Relaxed crystal structures

LuOs2Si2 (I4/mmm), relaxed in r2SCAN:
{"group": "I4/mmm", "cell": {"a": 4.143, "c": 9.482}, "sites": [["Lu", "2a", 0, 0, 0], ["Os", "4d", 0, 0.5, 0.25], ["Si", "4e", 0, 0, 0.3725]]}

LuOs2Si2 (I4/mmm), relaxed in PBEsol:
{"group": "I4/mmm", "cell": {"a": 4.105, "c": 9.529}, "sites": [["Lu", "2a", 0, 0, 0], ["Os", "4d", 0, 0.5, 0.25], ["Si", "4e", 0, 0, 0.3747]]}

LuIr2B2 (I4/mmm), relaxed in r2SCAN:
{"group": "I4/mmm", "cell": {"a": 3.834, "c": 8.888}, "sites": [["Lu", "2a", 0, 0, 0], ["Ir", "4d", 0, 0.5, 0.25], ["B", "4e", 0, 0, 0.3733]]}

LuRe2Si2 (I4/mmm), relaxed in r2SCAN:
{"group": "I4/mmm", "cell": {"a": 4.031, "c": 10.224}, "sites": [["Lu", "2a", 0, 0, 0], ["Re", "4d", 0, 0.5, 0.25], ["Si", "4e", 0, 0, 0.3831]]}

LuIr2Be2 (I4/mmm), relaxed in PBEsol:
{"group": "I4/mmm", "cell": {"a": 3.863, "c": 9.601}, "sites": [["Lu", "2a", 0, 0, 0], ["Be", "4d", 0, 0.5, 0.25], ["Ir", "4e", 0, 0, 0.3693]]}

LuRh2B2 (I4/mmm), relaxed in PBEsol:
{"group": "I4/mmm", "cell": {"a": 3.767, "c": 8.706}, "sites": [["Lu", "2a", 0, 0, 0], ["Rh", "4d", 0, 0.5, 0.25], ["B", "4e", 0, 0, 0.383]]}

LuIr2Ge2 (I4/mmm), relaxed in r2SCAN:
{"group": "I4/mmm", "cell": {"a": 4.115, "c": 10.139}, "sites": [["Lu", "2a", 0, 0, 0], ["Ir", "4d", 0, 0.5, 0.25], ["Ge", "4e", 0, 0, 0.3803]]}
